Relaxed structures from a DFT study of Zr on W's site at the 1/2⟨111⟩ screw dislocation in W (Im-3m)

They can include metastable forms and reference structures, such as a clean host or a free molecule. Learned potentials proposed many of the starting structures, and made any amorphous part.

The defect in the dipole's cell (W692Zr), relaxed in PBEsol with the first 510 atoms held:
693
Lattice="27.0911 -24.573 1.3645 27.0911 24.573 -1.3645 0 0 8.1959" pbc="T T T"
W 27.739 21.22 -1.048
W 14.846 12.286 -0.56
W 38.057 12.286 -0.622
W 18.725 10.058 -0.394
W 34.188 10.056 -0.444
W 18.725 14.513 -0.394
W 34.188 14.516 -0.444
W 18.73 5.598 -0.292
W 22.596 7.825 -0.271
W 30.321 7.82 -0.297
W 26.46 10.053 -0.285
W 22.595 12.285 -0.315
W 30.324 12.285 -0.341
W 26.46 14.517 -0.285
W 22.596 16.746 -0.27
W 30.321 16.75 -0.297
W 30.312 3.35 -0.165
W 26.457 5.587 -0.202
W 26.457 18.983 -0.201
W 30.312 21.222 -0.164
W 18.73 1.13 -0.056
W 9.648 3.382 -0.082
W 22.593 3.359 -0.137
W 44.512 5.593 -0.102
W 26.447 1.117 -0.048
W 26.448 23.455 -0.047
W 40.648 3.377 0.072
W 9.663 7.834 0.073
W 34.16 -3.37 0.227
W 14.889 -1.138 0.218
W 38.027 -1.144 0.23
W 40.638 7.83 0.151
W 47.11 -3.366 0.29
W 13.558 5.616 0.33
W 13.552 10.061 0.293
W 4.501 -1.111 0.377
W 43.255 -1.134 0.372
W 50.966 -1.122 0.412
W 36.764 5.599 0.416
W 36.767 10.057 0.356
W 36.767 14.515 0.355
W 14.84 -5.6 0.491
W 8.349 1.134 0.536
W 47.103 1.11 0.531
W 17.436 7.83 0.506
W 32.897 7.823 0.546
W 17.432 12.285 0.46
W 32.9 12.285 0.502
W 32.897 16.749 0.546
W 38.052 -10.062 0.614
W 38.046 -5.617 0.577
W 4.494 3.365 0.618
W 21.306 10.056 0.584
W 29.036 10.053 0.603
W 25.172 12.285 0.616
W 21.306 14.514 0.584
W 29.035 14.518 0.603
W 13.577 1.143 0.677
W 36.715 1.137 0.689
W 17.444 3.369 0.681
W 32.885 3.353 0.693
W 21.307 5.595 0.679
W 29.031 5.586 0.688
W 25.172 7.822 0.658
W 25.172 16.748 0.659
W 21.307 18.976 0.68
W 29.031 18.985 0.689
W 10.966 -7.831 0.756
W 41.941 -7.835 0.835
W 10.956 -3.378 0.835
W 25.167 3.355 0.781
W 43.236 3.365 0.773
W 25.166 21.217 0.783
W 21.302 1.125 0.865
W 29.02 1.113 0.852
W 8.365 5.604 0.854
W 43.219 7.826 0.924
W 7.092 -5.594 1.009
W 41.956 -3.383 0.989
W 17.446 -1.116 1.026
W 32.874 -1.131 0.963
W 45.821 -5.601 1.074
W 39.346 1.143 1.141
W 12.257 3.415 1.137
W 39.347 5.603 1.138
W 12.257 7.837 1.137
W 39.348 10.059 1.138
W 32.874 -18.973 1.198
W 49.684 -3.36 1.23
W 7.067 -1.116 1.246
W 36.739 -3.383 1.285
W 45.821 -1.131 1.311
W 16.141 10.059 1.327
W 35.477 12.286 1.317
W 16.141 14.512 1.328
W 36.754 -7.834 1.438
W 13.556 -3.378 1.437
W 3.211 1.126 1.408
W 49.675 1.114 1.422
W 16.149 5.603 1.419
W 35.477 7.826 1.351
W 35.476 16.746 1.351
W 13.547 -12.287 1.528
W 36.758 -12.287 1.467
W 13.547 -7.831 1.515
W 35.459 3.365 1.501
W 20.017 7.828 1.501
W 23.884 10.054 1.53
W 31.611 10.053 1.461
W 20.015 12.285 1.454
W 27.748 12.285 1.518
W 23.884 14.516 1.531
W 31.611 14.518 1.461
W 20.017 16.743 1.502
W 10.935 1.141 1.594
W 41.98 1.137 1.584
W 7.069 3.37 1.591
W 45.81 3.354 1.582
W 23.882 5.591 1.617
W 31.605 5.588 1.551
W 27.747 7.82 1.56
W 27.747 16.75 1.561
W 23.882 18.98 1.618
W 31.605 18.983 1.552
W 40.643 -10.062 1.658
W 40.648 -5.617 1.696
W 16.163 1.133 1.737
W 31.592 1.111 1.744
W 20.019 3.365 1.655
W 27.739 3.351 1.683
W 27.739 21.22 1.684
W 9.673 -5.6 1.781
W 23.876 1.121 1.778
W 27.728 -23.452 1.859
W 44.527 -7.831 1.871
W 35.441 -1.134 1.903
W 10.956 5.617 1.943
W 41.931 5.599 1.859
W 41.928 10.058 1.919
W 23.865 -21.221 1.955
W 44.535 -3.37 2.048
W 40.669 -1.142 2.046
W 5.793 -3.355 2.058
W 16.145 -3.365 2.138
W 9.624 -1.138 2.056
W 38.057 7.83 2.124
W 38.057 12.286 2.11
W 35.455 -5.603 2.22
W 1.929 -1.114 2.218
W 48.393 -1.127 2.232
W 38.048 3.378 2.202
W 14.85 7.834 2.201
W 14.846 12.286 2.172
W 35.463 -14.513 2.311
W 5.783 1.13 2.329
W 52.247 1.117 2.321
W 18.725 10.058 2.338
W 34.188 10.056 2.288
W 18.725 14.513 2.338
W 34.188 14.516 2.288
W 44.537 1.116 2.394
W 14.865 3.382 2.354
W 48.383 3.351 2.439
W 18.73 5.598 2.44
W 34.182 5.592 2.377
W 30.321 7.82 2.435
W 26.46 10.053 2.447
W 22.595 12.285 2.417
W 30.324 12.285 2.391
W 26.46 14.517 2.447
W 30.321 16.75 2.435
W 39.348 -12.287 2.501
W 12.256 -10.059 2.502
W 39.347 -7.838 2.502
W 12.257 -5.603 2.502
W 39.347 -3.416 2.502
W 12.258 -1.144 2.499
W 26.457 5.587 2.53
W 22.596 7.825 2.461
W 22.596 16.746 2.462
W 26.457 18.983 2.531
W 34.158 1.115 2.613
W 9.648 3.382 2.65
W 22.593 3.359 2.595
W 30.312 3.35 2.567
W 44.512 5.593 2.63
W 30.312 21.222 2.568
W 18.73 1.13 2.676
W 26.447 1.117 2.684
W 26.448 23.455 2.685
W 43.239 -5.604 2.786
W 40.648 3.377 2.804
W 9.663 7.834 2.805
W 26.437 -21.217 2.856
W 8.368 -3.366 2.867
W 40.638 7.83 2.883
W 34.16 -3.37 2.959
W 47.11 -3.366 3.022
W 14.889 -1.138 2.95
W 38.027 -1.144 2.962
W 13.552 10.061 3.025
W 34.168 -16.743 3.132
W 4.501 -1.111 3.109
W 43.255 -1.134 3.104
W 50.966 -1.122 3.144
W 13.558 5.616 3.062
W 36.764 5.599 3.148
W 36.767 10.057 3.088
W 36.767 14.515 3.087
W 14.84 -5.6 3.223
W 17.436 7.83 3.238
W 17.432 12.285 3.192
W 32.9 12.285 3.234
W 38.052 -14.512 3.345
W 38.052 -10.062 3.346
W 38.046 -5.617 3.309
W 8.349 1.134 3.268
W 47.103 1.11 3.263
W 32.897 7.823 3.278
W 21.306 10.056 3.316
W 29.036 10.053 3.335
W 25.172 12.285 3.348
W 21.306 14.514 3.316
W 29.035 14.518 3.335
W 32.897 16.749 3.278
W 13.577 1.143 3.409
W 36.715 1.138 3.421
W 4.494 3.365 3.35
W 17.444 3.369 3.413
W 32.885 3.353 3.425
W 21.307 5.595 3.411
W 29.031 5.586 3.42
W 25.172 7.822 3.39
W 25.172 16.748 3.391
W 21.307 18.976 3.412
W 29.031 18.985 3.421
W 10.966 -7.831 3.488
W 25.167 3.355 3.513
W 43.236 3.365 3.505
W 25.166 21.217 3.515
W 41.941 -7.835 3.567
W 10.956 -3.378 3.567
W 21.302 1.125 3.597
W 29.02 1.113 3.584
W 8.365 5.604 3.586
W 7.092 -5.594 3.741
W 41.956 -3.383 3.721
W 32.874 -1.131 3.695
W 43.219 7.826 3.656
W 29.011 -21.213 3.774
W 45.821 -5.601 3.806
W 17.446 -1.116 3.758
W 32.874 -18.973 3.93
W 39.346 1.143 3.873
W 12.257 3.415 3.869
W 39.347 5.603 3.87
W 12.257 7.837 3.869
W 39.348 10.059 3.87
W 36.739 -3.383 4.017
W 49.684 -3.36 3.962
W 7.067 -1.116 3.978
W 45.821 -1.131 4.042
W 35.477 12.286 4.049
W 3.211 1.126 4.14
W 35.477 7.826 4.083
W 16.141 10.059 4.059
W 16.141 14.512 4.06
W 35.476 16.746 4.083
W 36.758 -12.287 4.199
W 13.547 -7.831 4.247
W 36.754 -7.834 4.17
W 13.556 -3.378 4.169
W 49.675 1.114 4.154
W 35.459 3.365 4.233
W 16.149 5.603 4.151
W 20.017 7.828 4.233
W 31.611 10.053 4.193
W 20.015 12.285 4.186
W 31.611 14.518 4.193
W 20.017 16.743 4.234
W 13.547 -12.287 4.26
W 10.935 1.141 4.326
W 41.98 1.137 4.316
W 7.069 3.37 4.323
W 45.811 3.354 4.314
W 23.882 5.591 4.349
W 31.605 5.588 4.283
W 27.747 7.82 4.292
W 23.884 10.054 4.262
W 27.748 12.285 4.25
W 23.884 14.516 4.263
W 27.747 16.75 4.293
W 31.605 18.983 4.283
W 40.643 -10.062 4.39
W 40.648 -5.617 4.428
W 20.019 3.365 4.387
W 27.739 3.351 4.415
W 23.882 18.98 4.35
W 27.739 21.22 4.416
W 9.673 -5.6 4.513
W 16.163 1.133 4.469
W 23.876 1.121 4.51
W 31.592 1.111 4.475
W 27.728 -23.452 4.591
W 44.527 -7.831 4.603
W 35.441 -1.134 4.635
W 41.931 5.599 4.591
W 23.865 -21.221 4.687
W 10.956 5.617 4.675
W 41.928 10.058 4.651
W 5.793 -3.355 4.79
W 44.535 -3.37 4.78
W 9.624 -1.138 4.788
W 40.669 -1.142 4.778
W 38.057 12.286 4.842
W 16.145 -3.365 4.87
W 38.048 3.378 4.934
W 14.85 7.834 4.933
W 38.057 7.83 4.856
W 14.846 12.286 4.904
W 35.463 -14.513 5.043
W 35.455 -5.603 4.952
W 1.929 -1.114 4.95
W 48.393 -1.127 4.964
W 34.188 10.056 5.02
W 34.188 14.516 5.02
W 5.783 1.13 5.061
W 44.537 1.116 5.126
W 52.247 1.117 5.053
W 14.865 3.382 5.086
W 34.182 5.592 5.109
W 18.725 10.058 5.07
W 22.595 12.285 5.149
W 30.324 12.285 5.123
W 18.725 14.513 5.07
W 39.348 -12.287 5.233
W 12.256 -10.059 5.234
W 39.347 -7.838 5.234
W 12.257 -5.603 5.234
W 39.347 -3.416 5.234
W 12.258 -1.144 5.231
W 48.383 3.351 5.171
W 18.73 5.598 5.172
W 22.596 7.825 5.193
W 30.321 7.82 5.167
W 26.46 10.053 5.179
W 26.46 14.517 5.179
W 22.596 16.746 5.194
W 30.321 16.75 5.167
W 34.158 1.115 5.345
W 22.593 3.359 5.327
W 30.312 3.35 5.299
W 26.457 5.587 5.262
W 26.457 18.983 5.263
W 30.312 21.222 5.3
W 18.73 1.13 5.408
W 26.447 1.117 5.416
W 9.648 3.382 5.382
W 44.512 5.593 5.362
W 26.448 23.455 5.417
W 43.239 -5.604 5.518
W 40.648 3.377 5.536
W 9.663 7.834 5.537
W 26.437 -21.217 5.588
W 8.368 -3.366 5.599
W 40.638 7.83 5.615
W 34.16 -3.37 5.691
W 14.889 -1.138 5.682
W 38.027 -1.144 5.694
W 47.11 -3.366 5.754
W 4.501 -1.111 5.841
W 43.255 -1.134 5.836
W 13.558 5.616 5.794
W 13.552 10.061 5.757
W 36.767 10.057 5.819
W 36.767 14.515 5.819
W 34.168 -16.743 5.864
W 50.966 -1.122 5.876
W 36.764 5.599 5.88
W 17.432 12.285 5.924
W 14.84 -5.6 5.955
W 38.046 -5.617 6.041
W 8.349 1.134 6
W 47.103 1.11 5.995
W 17.436 7.83 5.97
W 32.897 7.823 6.01
W 21.306 10.056 6.048
W 32.9 12.285 5.966
W 21.306 14.514 6.048
W 32.897 16.749 6.01
W 38.052 -14.512 6.077
W 38.052 -10.062 6.078
W 13.577 1.143 6.141
W 4.494 3.365 6.082
W 17.444 3.369 6.145
W 21.307 5.595 6.143
W 25.172 7.822 6.122
W 29.036 10.053 6.067
W 25.172 12.285 6.08
W 29.035 14.518 6.067
W 25.172 16.748 6.123
W 21.307 18.976 6.144
W 10.966 -7.831 6.22
W 36.715 1.138 6.153
W 25.167 3.355 6.245
W 32.885 3.353 6.157
W 43.236 3.365 6.237
W 29.031 5.586 6.152
W 29.031 18.985 6.153
W 25.166 21.217 6.247
W 41.941 -7.835 6.299
W 10.956 -3.378 6.299
W 21.302 1.125 6.329
W 29.02 1.113 6.316
W 8.365 5.604 6.318
W 32.874 -1.131 6.427
W 43.219 7.826 6.388
W 29.011 -21.213 6.506
W 7.092 -5.594 6.473
W 45.821 -5.601 6.538
W 41.956 -3.383 6.453
W 17.446 -1.116 6.49
W 39.346 1.143 6.604
W 12.257 3.415 6.601
W 39.347 5.603 6.602
W 12.257 7.837 6.601
W 39.348 10.059 6.602
W 32.874 -18.973 6.662
W 36.739 -3.383 6.749
W 49.684 -3.36 6.693
W 7.067 -1.116 6.71
W 45.821 -1.131 6.774
W 35.477 7.826 6.815
W 16.141 10.059 6.791
W 35.477 12.286 6.781
W 16.141 14.512 6.792
W 35.476 16.746 6.815
W 36.758 -12.287 6.931
W 36.754 -7.834 6.902
W 13.556 -3.378 6.901
W 3.211 1.126 6.872
W 49.675 1.114 6.886
W 16.149 5.603 6.883
W 31.611 10.053 6.925
W 20.015 12.285 6.918
W 31.611 14.518 6.926
W 13.547 -12.287 6.992
W 13.547 -7.831 6.979
W 41.98 1.137 7.048
W 35.459 3.365 6.965
W 45.81 3.354 7.046
W 31.605 5.588 7.015
W 20.017 7.828 6.965
W 27.747 7.82 7.024
W 23.884 10.054 6.994
W 27.748 12.285 6.982
W 23.884 14.516 6.995
W 20.017 16.743 6.966
W 27.747 16.75 7.025
W 31.605 18.983 7.016
W 40.643 -10.062 7.122
W 10.935 1.141 7.058
W 7.069 3.37 7.055
W 20.019 3.365 7.119
W 27.739 3.351 7.147
W 23.882 5.591 7.081
W 23.882 18.98 7.082
W 9.673 -5.6 7.245
W 40.648 -5.617 7.16
W 16.163 1.133 7.201
W 23.876 1.121 7.242
W 31.592 1.111 7.208
W 27.728 -23.452 7.323
W 44.527 -7.831 7.335
W 41.931 5.599 7.323
W 23.865 -21.221 7.419
W 35.441 -1.134 7.367
W 10.956 5.617 7.407
W 41.928 10.058 7.383
W 5.793 -3.355 7.522
W 44.535 -3.37 7.512
W 9.624 -1.138 7.52
W 40.669 -1.142 7.51
W 16.145 -3.365 7.602
W 38.057 7.83 7.588
W 35.455 -5.603 7.684
W 1.929 -1.114 7.682
W 48.393 -1.127 7.696
W 38.048 3.378 7.666
W 14.85 7.834 7.665
W 35.463 -14.513 7.775
W 5.783 1.13 7.793
W 52.247 1.117 7.785
W 14.865 3.382 7.819
W 34.182 5.592 7.841
W 44.537 1.116 7.858
W 48.383 3.351 7.903
W 39.348 -12.287 7.966
W 12.256 -10.059 7.966
W 39.347 -7.838 7.966
W 12.257 -5.603 7.966
W 39.347 -3.416 7.966
W 12.258 -1.144 7.963
W 34.158 1.115 8.077
W 43.239 -5.604 8.25
W 26.437 -21.217 8.32
W 8.368 -3.366 8.331
W 34.168 -16.743 8.596
W 38.052 -14.512 8.809
W 29.011 -21.213 9.238
W 18.718 -3.353 0.214
W 47.089 5.587 0.723
W 29.012 -3.358 1.044
W 25.157 -1.116 0.955
W 25.147 -18.986 1.108
W 25.147 -5.579 1.107
W 21.291 -3.349 1.072
W 21.282 -16.753 1.204
W 29.01 -16.749 1.177
W 25.144 -14.528 1.192
W 21.271 -12.292 1.249
W 29.018 -12.291 1.223
Zr 25.143 -10.055 1.192
W 21.274 -7.816 1.204
W 29.017 -7.821 1.178
W 32.875 -5.598 1.199
W 32.88 -14.515 1.301
W 32.881 -10.059 1.301
W 17.42 -5.592 1.263
W 17.414 -14.517 1.351
W 17.414 -10.057 1.35
W 20.011 -1.11 1.895
W 27.729 -1.12 1.861
W 27.722 -18.982 2.021
W 27.727 -5.583 2.026
W 31.586 -3.364 1.984
W 23.865 -3.349 1.955
W 23.857 -16.755 2.078
W 31.588 -16.746 2.137
W 27.725 -14.525 2.113
W 23.837 -12.319 2.134
W 27.757 -10.056 2.122
W 23.838 -7.789 2.089
W 31.59 -7.827 2.137
W 19.997 -5.586 2.087
W 19.99 -14.521 2.177
W 31.593 -12.287 2.185
W 19.984 -10.054 2.183
W 16.125 -12.287 2.322
W 35.466 -10.06 2.312
W 16.126 -7.827 2.288
W 22.584 -1.112 2.786
W 30.303 -1.125 2.774
W 22.573 -18.988 2.95
W 22.573 -5.585 2.948
W 18.718 -3.353 2.946
W 26.439 -3.351 2.858
W 30.297 -18.978 2.959
W 26.434 -16.753 2.981
W 22.568 -14.521 3.033
W 26.438 -12.298 3.032
W 22.555 -10.055 3.045
W 26.44 -7.811 2.988
W 30.3 -5.593 2.961
W 18.706 -16.751 3.093
W 30.301 -14.518 3.056
W 18.7 -12.287 3.138
W 30.3 -10.057 3.052
W 18.703 -7.822 3.094
W 34.17 -7.83 3.133
W 34.174 -12.287 3.179
W 14.836 -10.058 3.284
W 47.089 5.588 3.455
W 25.157 -1.116 3.687
W 25.147 -18.986 3.84
W 25.15 -5.578 3.843
W 29.013 -3.356 3.777
W 21.29 -3.346 3.803
W 21.28 -16.756 3.935
W 29.011 -16.75 3.91
W 25.146 -14.528 3.927
W 21.274 -7.819 3.94
W 29.016 -7.818 3.913
W 32.875 -5.598 3.932
W 32.88 -14.515 4.033
W 21.27 -12.289 3.984
W 29.017 -12.293 3.958
W 25.143 -10.056 3.962
W 32.884 -10.059 4.033
W 17.42 -5.592 3.995
W 17.415 -14.518 4.083
W 17.412 -10.056 4.083
W 20.012 -1.11 4.627
W 27.729 -1.119 4.593
W 31.587 -3.364 4.716
W 23.864 -3.348 4.685
W 27.722 -18.983 4.753
W 23.856 -16.755 4.808
W 27.724 -14.524 4.844
W 27.732 -10.055 4.842
W 23.851 -7.811 4.811
W 19.997 -5.586 4.817
W 27.726 -5.585 4.757
W 31.589 -16.746 4.869
W 19.991 -14.522 4.908
W 23.849 -12.297 4.855
W 31.593 -12.286 4.915
W 19.985 -10.054 4.914
W 31.591 -7.828 4.868
W 35.465 -10.06 5.044
W 16.125 -7.826 5.02
W 16.124 -12.287 5.054
W 22.584 -1.111 5.519
W 30.303 -1.125 5.506
W 26.439 -3.352 5.591
W 22.573 -18.989 5.682
W 30.298 -18.978 5.692
W 26.434 -16.753 5.714
W 26.438 -7.812 5.71
W 22.57 -5.58 5.678
W 30.299 -5.593 5.694
W 18.718 -3.352 5.678
W 18.705 -16.752 5.825
W 22.565 -14.526 5.764
W 30.3 -14.518 5.789
W 26.437 -12.296 5.754
W 22.556 -10.054 5.768
W 30.306 -10.056 5.783
W 18.703 -7.823 5.827
W 18.7 -12.287 5.871
W 34.175 -12.287 5.911
W 34.171 -7.83 5.866
W 14.836 -10.058 6.016
W 47.09 5.588 6.187
W 25.157 -1.116 6.419
W 29.014 -3.355 6.509
W 21.29 -3.348 6.535
W 25.147 -18.986 6.571
W 29.011 -16.751 6.642
W 25.144 -10.054 6.617
W 29.019 -7.823 6.638
W 25.145 -5.578 6.568
W 21.281 -16.755 6.667
W 25.141 -14.528 6.652
W 21.273 -12.294 6.709
W 29.019 -12.289 6.683
W 21.276 -7.814 6.665
W 17.42 -5.592 6.726
W 32.875 -5.598 6.663
W 17.414 -14.517 6.815
W 32.88 -14.515 6.765
W 17.411 -10.057 6.815
W 32.884 -10.059 6.764
W 27.729 -1.12 7.325
W 31.587 -3.364 7.448
W 23.864 -3.348 7.418
W 20.012 -1.11 7.359
W 27.722 -18.982 7.486
W 23.856 -16.756 7.541
W 23.851 -7.81 7.534
W 27.723 -5.59 7.488
W 31.588 -16.745 7.602
W 19.99 -14.522 7.641
W 27.721 -14.518 7.575
W 23.848 -12.299 7.577
W 31.594 -12.287 7.648
W 19.991 -10.055 7.644
W 27.734 -10.055 7.564
W 31.592 -7.827 7.601
W 19.996 -5.585 7.55
W 16.125 -12.287 7.786
W 35.465 -10.06 7.776
W 16.126 -7.826 7.753
W 30.304 -1.124 8.238
W 26.438 -3.353 8.322
W 22.584 -1.112 8.25
W 22.572 -18.988 8.414
W 30.298 -18.978 8.424
W 26.433 -16.752 8.445
W 26.45 -7.791 8.43
W 22.569 -5.579 8.409
W 30.299 -5.594 8.425
W 22.564 -14.528 8.495
W 30.301 -14.517 8.519
W 26.45 -12.318 8.475
W 22.531 -10.054 8.49
W 30.308 -10.057 8.515
W 18.706 -16.751 8.557
W 18.701 -12.287 8.602
W 34.174 -12.287 8.643
W 18.704 -7.823 8.558
W 34.17 -7.83 8.598
W 14.835 -10.058 8.748
